Relaxed structures from a DFT study of O at the asymmetric 86° grain boundary (8 -9 1 5)/(4 -3 -1 -15) in hcp Ru

They can include metastable forms and reference structures, such as a clean host or a free molecule. Learned potentials proposed many of the starting structures, and made any amorphous part.

A form of the boundary (O4Ru234), relaxed in r2SCAN:
238
Lattice="9.7382 0 0.0006 0.3638 10.6345 -0.0083 -7.1821 -1.3035 31.3458" pbc="T T T"
Ru 4.485 9.551 0.022
Ru 7.105 9.28 0.234
Ru 5.607 7.1 0.284
Ru 8.231 6.842 0.492
Ru 6.735 4.663 0.555
Ru 7.862 2.215 0.814
Ru 9.357 4.389 0.755
Ru 0.747 1.945 1.02
Ru 9.35 10.405 1.059
Ru 0.751 7.959 1.314
Ru 2.234 10.136 1.278
Ru 3.361 7.694 1.52
Ru 1.872 5.512 1.576
Ru 4.488 5.255 1.816
Ru 2.997 3.081 1.85
Ru 4.116 0.633 2.094
Ru 5.619 2.812 2.075
Ru 6.742 0.363 2.322
Ru 5.601 8.807 2.36
Ru 6.746 6.371 2.621
Ru 8.247 8.559 2.586
Ru -0.363 6.106 2.839
Ru 7.872 3.926 2.912
Ru 0.77 3.671 3.145
Ru 9.002 1.5 3.18
Ru 1.88 1.24 3.363
Ru 0.758 9.712 3.424
Ru 1.888 7.213 3.639
Ru 3.369 9.427 3.632
Ru 4.469 6.931 3.924
Ru 3.009 4.768 3.984
Ru 4.125 2.36 4.214
Ru 5.624 4.52 4.159
Ru 6.752 2.112 4.42
Ru 5.248 -0.081 4.451
Ru 6.712 8.138 4.694
Ru 8.247 10.278 4.668
Ru -0.368 7.83 4.837
Ru 7.865 5.696 4.966
Ru 0.733 5.39 5.137
Ru -0.734 3.225 5.301
Ru 1.882 2.91 5.451
Ru 0.376 0.745 5.556
Ru 1.835 8.874 5.649
Ru 2.927 0.515 5.707
Ru 4.482 8.596 5.943
Ru 2.877 6.568 6.087
Ru 5.614 6.344 6.217
Ru 4.127 4.025 6.329
Ru 5.179 1.606 6.471
Ru 6.82 3.759 6.537
Ru 7.805 1.337 6.709
Ru 6.736 9.898 6.73
Ru 7.991 7.394 6.91
Ru -0.474 9.56 7.078
Ru -0.59 5.169 7.25
O 2.847 5.103 7.454
O 5.503 4.918 7.615
Ru 4.378 10.264 7.775
Ru 1.851 9.815 7.877
Ru 1.548 3.599 7.996
Ru -0.917 2.953 8.322
Ru 6.021 8.225 8.311
Ru 0.836 7.34 8.523
Ru 3.506 7.868 8.471
Ru 3.544 1.962 8.632
Ru 6.175 2.297 8.674
Ru 0.893 1.302 8.994
Ru -1.745 6.552 9.172
Ru -1.726 0.565 9.265
Ru 5.399 5.945 9.374
Ru 2.772 5.445 9.49
Ru 5.546 -0.035 9.647
Ru 0.146 4.858 9.785
Ru 3.183 10.035 9.956
Ru 7.279 4.232 10.067
Ru 0.47 9.418 10.052
Ru 4.625 3.617 10.326
Ru 7.635 8.852 10.372
Ru 2.041 3.027 10.522
Ru 4.997 8.208 10.649
Ru -0.592 2.405 10.835
Ru 2.357 7.649 10.816
Ru -0.187 7.059 11.095
Ru 6.544 1.82 11.158
Ru 3.92 1.248 11.323
Ru 6.864 6.434 11.443
Ru 1.264 0.651 11.576
Ru 4.239 5.837 11.643
Ru -1.333 0.045 11.874
Ru 1.642 5.252 11.903
Ru 6.137 10.059 12.15
Ru -0.967 4.649 12.155
Ru 3.509 9.457 12.422
Ru 6.142 4.067 12.457
Ru 0.904 8.905 12.637
Ru 3.513 3.464 12.688
Ru 0.919 2.879 12.945
Ru -1.72 8.285 12.912
Ru -1.703 2.278 13.231
Ru 5.378 7.689 13.199
Ru 2.755 7.108 13.426
Ru 5.389 1.673 13.484
Ru 2.775 1.085 13.733
Ru 0.148 6.51 13.693
Ru 0.158 0.496 13.996
Ru -2.465 5.903 13.957
Ru 4.638 5.311 14.207
Ru -2.463 -0.102 14.251
Ru 2.02 4.72 14.468
Ru 5.012 9.94 14.539
Ru -0.592 4.134 14.747
Ru 2.387 9.346 14.797
Ru -3.217 3.528 14.998
Ru -0.227 8.747 15.03
Ru 3.897 2.935 15.259
Ru -2.854 8.152 15.305
Ru 1.278 2.342 15.517
Ru 4.257 7.555 15.568
Ru -1.335 1.752 15.776
Ru 1.643 6.965 15.828
Ru 5.776 1.155 16.039
Ru -0.975 6.371 16.085
Ru 3.149 0.56 16.314
Ru 6.139 5.778 16.347
Ru 0.534 -0.04 16.548
Ru 3.514 5.172 16.597
Ru -2.09 -0.633 16.805
Ru 0.902 4.586 16.877
Ru -1.716 3.996 17.138
Ru 5.385 9.409 17.093
Ru 2.764 8.811 17.349
Ru 5.387 3.403 17.388
Ru 0.147 8.221 17.611
Ru 2.774 2.797 17.652
Ru 0.167 2.198 17.919
Ru -2.467 7.633 17.86
Ru -2.456 1.618 18.146
Ru 4.625 7.028 18.113
Ru 4.642 1.021 18.433
Ru 2.003 6.428 18.399
Ru 2.018 0.401 18.708
Ru -0.591 5.842 18.656
Ru -0.587 -0.15 18.922
Ru -3.22 5.24 18.888
Ru -3.215 -0.753 19.195
Ru 3.889 4.658 19.189
Ru 1.28 4.054 19.441
Ru 4.255 9.261 19.471
Ru -1.317 3.469 19.702
Ru 1.658 8.656 19.769
Ru -3.942 2.873 19.902
Ru -0.998 8.059 20.022
Ru -3.622 7.487 20.187
Ru 3.109 2.248 20.25
Ru 0.565 1.658 20.529
Ru 3.514 6.902 20.51
Ru -2.075 1.099 20.695
Ru 0.881 6.28 20.823
Ru -4.713 0.454 20.973
Ru -1.703 5.69 21.019
Ru 2.452 -0.111 21.293
Ru -4.357 5.074 21.277
Ru -0.261 -0.728 21.389
Ru 2.776 4.449 21.56
Ru -2.624 9.341 21.697
Ru 0.15 3.862 21.855
Ru -2.477 3.362 21.971
Ru 4.648 8.741 22.08
Ru 4.667 2.754 22.172
Ru 2.029 8.005 22.35
Ru -3.253 7.009 22.671
Ru -0.622 7.344 22.713
Ru 2.086 1.967 22.821
Ru -0.584 1.439 22.873
Ru -3.099 1.082 23.034
Ru 3.839 6.353 23.022
Ru 1.374 5.708 23.349
Ru 1.071 -0.509 23.468
Ru -1.456 -0.958 23.569
O -2.581 4.389 23.73
O 0.075 4.203 23.89
Ru 3.512 4.137 24.095
Ru 3.396 -0.253 24.267
Ru -5.069 1.913 24.435
Ru -3.814 -0.591 24.614
Ru -4.883 7.969 24.636
Ru -3.898 5.547 24.808
Ru -2.257 7.7 24.873
Ru -1.205 5.282 25.016
Ru -2.692 2.963 25.127
Ru 0.045 2.738 25.257
Ru -1.56 0.71 25.402
Ru -0.006 8.792 25.638
Ru 1.087 0.432 25.696
Ru 2.546 8.561 25.789
Ru 1.04 6.396 25.894
Ru 3.656 6.082 26.044
Ru 2.189 3.916 26.208
Ru -4.943 3.611 26.379
Ru 3.29 1.476 26.508
Ru -5.325 -0.972 26.676
Ru -3.79 1.169 26.651
Ru -3.83 7.195 26.924
Ru -2.326 9.388 26.894
Ru -1.203 6.946 27.13
Ru -2.702 4.786 27.186
Ru -1.547 2.376 27.42
Ru -0.087 4.538 27.361
Ru -0.447 -0.121 27.712
Ru 1.034 2.094 27.706
Ru 2.164 -0.405 27.92
Ru 1.042 8.066 27.981
Ru 2.152 5.636 28.199
Ru -6.08 7.807 28.165
Ru -4.95 5.38 28.433
Ru 3.285 3.201 28.506
Ru -3.824 2.935 28.724
Ru -5.325 0.748 28.758
Ru -2.679 0.5 28.984
Ru -3.82 8.944 29.023
Ru -2.697 6.495 29.269
Ru -1.194 8.673 29.251
Ru -1.566 4.052 29.529
Ru -0.075 6.226 29.494
Ru -0.439 1.612 29.824
Ru 1.05 3.794 29.769
Ru 2.171 1.347 30.031
Ru 0.688 -0.829 30.067
Ru -6.428 -1.099 30.285
Ru 2.175 7.361 30.325
Ru -4.94 7.092 30.53
Ru -6.435 4.917 30.59
Ru -3.813 4.644 30.79
Ru -5.309 2.465 30.852
Ru -4.183 0.027 31.111
Ru -2.685 2.207 31.06
Ru -1.563 -0.244 31.322

A form of the boundary (O4Ru234), relaxed in r2SCAN:
238
Lattice="9.7382 0 0.0044 0.3638 10.6345 0.0005 -7.1427 -1.3113 31.3843" pbc="T T T"
Ru 4.487 9.55 0.02
Ru 7.109 9.278 0.23
Ru 5.609 7.101 0.285
Ru 8.232 6.841 0.493
Ru 6.733 4.661 0.553
Ru 7.863 2.213 0.813
Ru 9.357 4.389 0.756
Ru 0.744 1.947 1.022
Ru 9.35 10.405 1.063
Ru 0.751 7.961 1.314
Ru 2.234 10.135 1.281
Ru 3.362 7.694 1.52
Ru 1.866 5.514 1.571
Ru 2.993 3.075 1.843
Ru 4.481 5.251 1.817
Ru 4.116 0.637 2.1
Ru 5.616 2.809 2.076
Ru 6.744 0.366 2.323
Ru 5.603 8.814 2.354
Ru 6.749 6.363 2.617
Ru 8.247 8.557 2.586
Ru -0.36 6.109 2.837
Ru 7.877 3.924 2.909
Ru 9.002 1.501 3.179
Ru 0.77 3.668 3.154
Ru 1.878 1.24 3.36
Ru 0.764 9.707 3.423
Ru 3.37 9.424 3.636
Ru 1.889 7.201 3.655
Ru 4.502 6.94 3.883
Ru 3.015 4.777 4.011
Ru 5.636 4.529 4.149
Ru 4.108 2.368 4.226
Ru 5.244 -0.085 4.449
Ru 6.742 2.112 4.418
Ru 6.714 8.137 4.694
Ru 8.251 10.278 4.664
Ru -0.375 7.831 4.841
Ru 7.856 5.696 4.969
Ru 0.725 5.374 5.163
Ru -0.756 3.219 5.299
Ru 1.873 2.92 5.487
Ru 0.381 0.742 5.559
Ru 2.935 0.5 5.709
Ru 1.828 8.885 5.667
Ru 4.48 8.613 5.942
Ru 2.936 6.498 5.966
Ru 5.595 6.31 6.207
Ru 4.059 4.038 6.332
Ru 5.196 1.598 6.473
Ru 6.758 3.789 6.544
Ru 7.805 1.346 6.716
Ru 6.738 9.892 6.723
Ru 7.975 7.386 6.913
Ru -0.477 9.578 7.069
Ru -0.639 5.141 7.244
O 5.379 4.936 7.639
Ru 4.392 10.28 7.805
Ru 1.579 3.575 7.943
O 2.32 6.464 7.916
Ru 1.865 9.93 7.872
Ru -0.938 2.961 8.338
Ru 0.612 7.44 8.297
Ru 6.033 8.237 8.334
Ru 3.565 2.05 8.549
Ru 3.561 7.906 8.523
Ru 6.194 2.302 8.688
Ru 0.926 1.351 9.022
Ru -1.743 6.557 9.197
Ru -1.707 0.567 9.275
Ru 5.419 5.954 9.404
Ru 2.784 5.351 9.562
Ru 5.572 -0.03 9.67
Ru 0.173 4.851 9.776
Ru 3.19 10.025 9.983
Ru 7.294 4.242 10.085
Ru 0.506 9.422 10.067
Ru 4.627 3.622 10.336
Ru 7.664 8.86 10.388
Ru 2.067 3.056 10.537
Ru 5.015 8.216 10.666
Ru -0.572 2.421 10.848
Ru 2.391 7.671 10.913
Ru -0.159 7.07 11.117
Ru 6.564 1.824 11.174
Ru 3.936 1.251 11.331
Ru 6.887 6.442 11.477
Ru 1.283 0.663 11.615
Ru 4.274 5.842 11.682
Ru -1.305 0.054 11.885
Ru 1.673 5.263 11.903
Ru -0.941 4.66 12.168
Ru 6.162 10.065 12.166
Ru 6.169 4.071 12.478
Ru 3.538 9.473 12.456
Ru 0.922 8.917 12.641
Ru 3.543 3.47 12.711
Ru -1.694 8.294 12.932
Ru 0.938 2.889 12.962
Ru -1.679 2.285 13.243
Ru 5.406 7.704 13.233
Ru 5.41 1.681 13.501
Ru 2.785 7.11 13.456
Ru 2.8 1.089 13.74
Ru 0.17 6.52 13.709
Ru 0.183 0.506 14.008
Ru -2.437 5.912 13.976
Ru 4.663 5.315 14.229
Ru -2.436 -0.096 14.262
Ru 2.044 4.727 14.485
Ru 5.038 9.95 14.56
Ru -0.569 4.141 14.759
Ru 2.412 9.356 14.834
Ru -3.193 3.533 15.015
Ru -0.201 8.755 15.053
Ru 3.919 2.943 15.28
Ru -2.827 8.161 15.328
Ru 1.304 2.354 15.54
Ru 4.283 7.561 15.595
Ru -1.309 1.763 15.788
Ru 1.669 6.97 15.843
Ru 5.8 1.163 16.056
Ru -0.946 6.381 16.103
Ru 3.175 0.569 16.33
Ru 6.167 5.791 16.368
Ru 0.562 -0.031 16.549
Ru 3.542 5.183 16.624
Ru -2.065 -0.625 16.823
Ru 0.929 4.597 16.899
Ru 5.41 9.42 17.121
Ru -1.69 4.009 17.154
Ru 5.41 3.412 17.407
Ru 2.79 8.818 17.375
Ru 0.173 8.235 17.643
Ru 2.803 2.804 17.674
Ru 0.188 2.214 17.927
Ru -2.437 7.643 17.882
Ru -2.432 1.62 18.15
Ru 4.653 7.039 18.141
Ru 2.035 6.435 18.422
Ru 4.667 1.03 18.452
Ru 2.052 0.407 18.742
Ru -0.57 5.854 18.672
Ru -0.565 -0.149 18.928
Ru -3.195 5.254 18.905
Ru -3.189 -0.741 19.217
Ru 3.914 4.665 19.215
Ru 1.301 4.061 19.48
Ru 4.278 9.27 19.498
Ru -1.301 3.482 19.701
Ru 1.691 8.661 19.769
Ru -3.913 2.882 19.906
Ru -0.963 8.073 20.052
Ru -3.591 7.5 20.209
Ru 3.133 2.254 20.266
Ru 0.583 1.653 20.47
Ru 3.545 6.903 20.535
Ru -2.042 1.108 20.717
Ru 0.906 6.268 20.847
Ru -4.691 0.464 20.995
Ru -1.653 5.702 21.047
Ru 2.468 -0.098 21.316
Ru -4.32 5.082 21.298
Ru -0.216 -0.701 21.4
Ru 2.8 4.473 21.608
Ru -2.598 9.355 21.713
Ru 0.19 3.973 21.821
Ru -2.445 3.37 21.979
Ru 4.68 8.757 22.108
Ru 4.717 2.767 22.186
Ru 2.048 7.974 22.361
Ru -3.221 7.022 22.695
Ru -0.591 7.274 22.834
Ru -0.587 1.418 22.86
Ru -3.06 1.087 23.049
Ru 3.911 6.363 23.045
Ru 2.361 1.884 23.087
Ru 1.395 5.749 23.44
Ru 1.108 -0.606 23.511
O 0.653 2.86 23.468
Ru -1.419 -0.956 23.578
O -2.405 4.388 23.744
Ru 3.612 4.183 24.139
Ru 3.451 -0.254 24.314
Ru -5.002 1.938 24.47
Ru -3.764 -0.568 24.66
Ru -4.831 7.978 24.667
Ru -3.785 5.535 24.839
Ru -2.222 7.726 24.91
Ru -1.086 5.286 25.051
Ru -2.621 3.014 25.177
Ru -1.507 0.711 25.441
Ru 0.038 2.826 25.417
Ru 1.146 0.439 25.716
Ru 0.038 8.824 25.674
Ru 2.593 8.582 25.824
Ru 1.1 6.405 25.897
Ru 3.73 6.105 26.084
Ru 2.248 3.95 26.22
Ru -4.882 3.628 26.415
Ru 3.348 1.493 26.543
Ru -5.277 -0.954 26.719
Ru -3.741 1.187 26.689
Ru -2.271 9.409 26.934
Ru -3.769 7.212 26.965
Ru -2.662 4.795 27.234
Ru -1.135 6.956 27.157
Ru -0.041 4.547 27.372
Ru -1.529 2.384 27.5
Ru -0.397 -0.1 27.747
Ru 1.084 2.124 27.729
Ru 2.209 -0.383 27.96
Ru 1.096 8.084 28.023
Ru 2.203 5.656 28.229
Ru -6.029 7.823 28.204
Ru 3.333 3.215 28.546
Ru -4.904 5.4 28.474
Ru -5.273 0.767 28.797
Ru -3.775 2.961 28.766
Ru -2.63 0.51 29.029
Ru -3.77 8.958 29.06
Ru -2.642 6.515 29.307
Ru -1.142 8.687 29.283
Ru -0.02 6.25 29.54
Ru -1.508 4.074 29.567
Ru 1.107 3.81 29.812
Ru -0.388 1.631 29.863
Ru 0.739 -0.811 30.102
Ru 2.222 1.363 30.069
Ru -6.377 -1.081 30.32
Ru 2.229 7.377 30.361
Ru -6.384 4.935 30.628
Ru -4.89 7.112 30.57
Ru -3.76 4.663 30.83
Ru -5.259 2.483 30.89
Ru -2.635 2.223 31.098
Ru -4.136 0.046 31.153
Ru -1.513 -0.226 31.364

A form of the boundary (O4Ru234), relaxed in r2SCAN:
238
Lattice="9.7382 0 -0.0034 0.3638 10.6345 -0.0037 -1.8788 1.5387 31.4104" pbc="T T T"
Ru 4.486 9.547 0.023
Ru 7.108 9.282 0.233
Ru 5.609 7.106 0.285
Ru 6.738 4.658 0.546
Ru 8.234 6.834 0.501
Ru 7.862 2.217 0.805
Ru 9.363 4.394 0.755
Ru 0.746 1.952 1.018
Ru 9.353 10.405 1.066
Ru 0.74 7.963 1.326
Ru 2.237 10.133 1.277
Ru 3.36 7.702 1.54
Ru 1.868 5.52 1.591
Ru 3.006 3.077 1.849
Ru 4.494 5.249 1.806
Ru 4.117 0.638 2.106
Ru 5.617 2.811 2.06
Ru 6.742 0.37 2.327
Ru 5.611 8.825 2.357
Ru 6.732 6.372 2.621
Ru 8.235 8.549 2.586
Ru 9.35 6.111 2.842
Ru 7.867 3.928 2.885
Ru 8.99 1.487 3.147
Ru 0.756 3.665 3.119
Ru 1.881 1.227 3.358
Ru 0.751 9.674 3.412
Ru 1.867 7.233 3.682
Ru 3.375 9.422 3.657
Ru 3.015 4.799 3.937
Ru 4.496 6.977 3.859
Ru 4.133 2.344 4.201
Ru 5.607 4.536 4.177
Ru 6.747 2.059 4.44
Ru 5.631 10.536 4.484
Ru 8.254 10.278 4.642
Ru 6.726 8.112 4.725
Ru 7.868 5.641 4.988
Ru 9.358 7.843 4.955
Ru 8.991 3.235 5.239
Ru 0.767 5.368 5.18
Ru 1.885 2.959 5.391
Ru 0.387 0.802 5.498
Ru 2.973 0.486 5.673
Ru 1.849 8.968 5.789
Ru 2.966 6.51 6.001
Ru 4.492 8.668 5.987
Ru 5.557 6.295 6.207
Ru 4.092 4.136 6.349
Ru 5.194 1.594 6.531
Ru 6.771 3.731 6.52
Ru 7.871 1.41 6.728
Ru 6.706 9.821 6.784
Ru 7.783 7.287 6.973
Ru 9.328 9.495 7.047
Ru 0.768 7.064 7.248
Ru 9.007 4.994 7.323
Ru 0.522 2.474 7.494
Ru 1.821 4.697 7.631
O 4.094 2.73 7.778
Ru 1.895 10.763 7.79
Ru 4.399 10.319 8.06
O 7.987 10.645 8.141
Ru 3.228 8.054 8.15
Ru 6.455 5.354 8.36
Ru 3.908 5.795 8.549
Ru 5.893 8.09 8.592
Ru 8.171 3.214 8.848
Ru 5.725 2.712 8.985
Ru 1.109 8.721 9.085
Ru 2.799 2.039 9.172
Ru 8.465 7.901 9.269
Ru 0.33 1.48 9.739
Ru 0.779 6.084 9.707
Ru 7.442 0.927 9.953
Ru 8.042 5.529 10.2
Ru 5.255 11.01 10.167
Ru 2.635 10.382 10.301
Ru 2.593 4.403 10.502
Ru 5.223 4.903 10.485
Ru -0.147 9.854 10.748
Ru 6.986 9.195 10.839
Ru -0.002 3.778 10.934
Ru 4.469 8.547 11.065
Ru 7.099 3.165 11.187
Ru 4.481 2.609 11.382
Ru 1.885 7.926 11.401
Ru 1.901 1.965 11.644
Ru 8.983 7.384 11.723
Ru 6.352 6.789 11.848
Ru 8.95 1.406 12.028
Ru 3.712 6.225 12.123
Ru 6.358 0.786 12.279
Ru 1.137 5.609 12.388
Ru 4.102 10.778 12.454
Ru 8.236 4.987 12.703
Ru 1.488 10.218 12.723
Ru 5.61 4.376 12.972
Ru 8.563 9.617 13.058
Ru 2.987 3.817 13.164
Ru 5.965 9.01 13.22
Ru 0.382 3.222 13.478
Ru 3.371 8.426 13.473
Ru 0.755 7.827 13.749
Ru 7.464 2.64 13.774
Ru 4.844 2.026 13.974
Ru 7.834 7.221 14.027
Ru 2.246 1.426 14.218
Ru 5.23 6.634 14.271
Ru -0.377 0.831 14.512
Ru 2.615 6.043 14.531
Ru -0.007 5.461 14.811
Ru 7.077 10.859 14.786
Ru 4.476 10.268 15.032
Ru 7.094 4.871 15.114
Ru 1.872 9.678 15.264
Ru 4.471 4.271 15.362
Ru 1.871 3.667 15.59
Ru 8.973 9.076 15.562
Ru -0.761 3.086 15.849
Ru 6.341 8.496 15.82
Ru 3.741 7.891 16.048
Ru 6.34 2.485 16.147
Ru 1.118 7.292 16.296
Ru 3.736 1.895 16.378
Ru 1.135 1.304 16.625
Ru 8.22 6.702 16.599
Ru 5.597 6.12 16.88
Ru 8.589 11.332 16.898
Ru 2.982 5.529 17.139
Ru 5.967 10.736 17.193
Ru 0.379 4.941 17.383
Ru 3.368 10.136 17.437
Ru 0.749 9.523 17.636
Ru 7.457 4.336 17.661
Ru 4.842 3.736 17.937
Ru 7.83 8.941 17.932
Ru 2.248 3.152 18.19
Ru 5.225 8.346 18.247
Ru -0.351 2.545 18.353
Ru 2.602 7.787 18.439
Ru 6.725 1.945 18.688
Ru -0.023 7.176 18.707
Ru 4.11 1.384 18.956
Ru 7.075 6.554 19.022
Ru 1.854 11.376 19.131
Ru 4.5 5.937 19.288
Ru -0.738 10.756 19.383
Ru 1.861 5.374 19.562
Ru -0.771 4.778 19.688
Ru 6.311 10.197 19.766
Ru 6.328 4.236 20.009
Ru 3.732 9.554 20.028
Ru 1.114 8.998 20.223
Ru 3.743 3.616 20.345
Ru 8.215 8.385 20.476
Ru 1.226 2.968 20.571
Ru 8.359 2.308 20.662
Ru 2.99 7.26 20.925
Ru 5.619 7.759 20.908
Ru 5.577 1.78 21.109
Ru 2.957 1.152 21.244
Ru 0.17 6.633 21.211
Ru 0.771 11.235 21.457
Ru 7.434 6.079 21.703
Ru 7.883 10.682 21.672
Ru -0.253 4.262 22.141
Ru 5.414 10.124 22.239
Ru 7.103 3.441 22.325
Ru 2.487 9.451 22.426
Ru 0.041 8.949 22.562
Ru 2.319 4.073 22.818
Ru 4.304 6.367 22.861
Ru 1.757 6.808 23.05
O 0.226 1.518 23.269
Ru 3.813 1.843 23.35
Ru 4.984 4.108 23.26
Ru 6.317 1.4 23.62
O 4.119 9.432 23.632
Ru 6.391 7.466 23.779
Ru 7.69 9.688 23.917
Ru -0.795 7.168 24.087
Ru 7.444 5.098 24.162
Ru -1.115 2.668 24.363
Ru 0.429 4.876 24.437
Ru 1.506 2.342 24.626
Ru 0.341 10.753 24.682
Ru 1.441 8.432 24.89
Ru 3.018 10.568 24.879
Ru 4.12 8.027 25.062
Ru 2.656 5.867 25.203
Ru 3.72 3.494 25.423
Ru 5.246 5.652 25.409
Ru 6.363 3.195 25.621
Ru 5.24 11.676 25.737
Ru 7.825 11.361 25.912
Ru 6.327 9.204 26.019
Ru 7.446 6.795 26.23
Ru -0.778 8.927 26.171
Ru 0.345 6.522 26.422
Ru -1.146 4.319 26.455
Ru 1.486 4.05 26.685
Ru -0.041 1.884 26.769
Ru 2.581 1.627 26.926
Ru 1.465 10.104 26.97
Ru 2.606 7.627 27.233
Ru 4.079 9.818 27.209
Ru 5.198 7.363 27.473
Ru 3.716 5.185 27.552
Ru 6.345 4.93 27.728
Ru 4.838 2.741 27.753
Ru 7.461 2.489 27.998
Ru 6.331 10.935 28.052
Ru 7.456 8.497 28.291
Ru -0.778 10.675 28.263
Ru 0.345 8.234 28.525
Ru -1.138 6.052 28.568
Ru -0.023 3.613 28.825
Ru 1.48 5.79 28.789
Ru 2.601 3.337 29.054
Ru 1.47 11.793 29.083
Ru 4.095 11.525 29.304
Ru 2.595 9.351 29.35
Ru 3.718 6.914 29.604
Ru 5.206 9.086 29.562
Ru 6.345 6.642 29.819
Ru 4.852 4.461 29.87
Ru 5.976 2.03 30.133
Ru 7.472 4.199 30.084
Ru -1.141 1.758 30.344
Ru 7.466 10.211 30.393
Ru 0.35 9.945 30.605
Ru -1.151 7.769 30.655
Ru -0.022 5.329 30.91
Ru 1.474 7.505 30.865
Ru 2.603 5.056 31.125
Ru 1.105 2.881 31.177
Ru 3.726 2.615 31.387
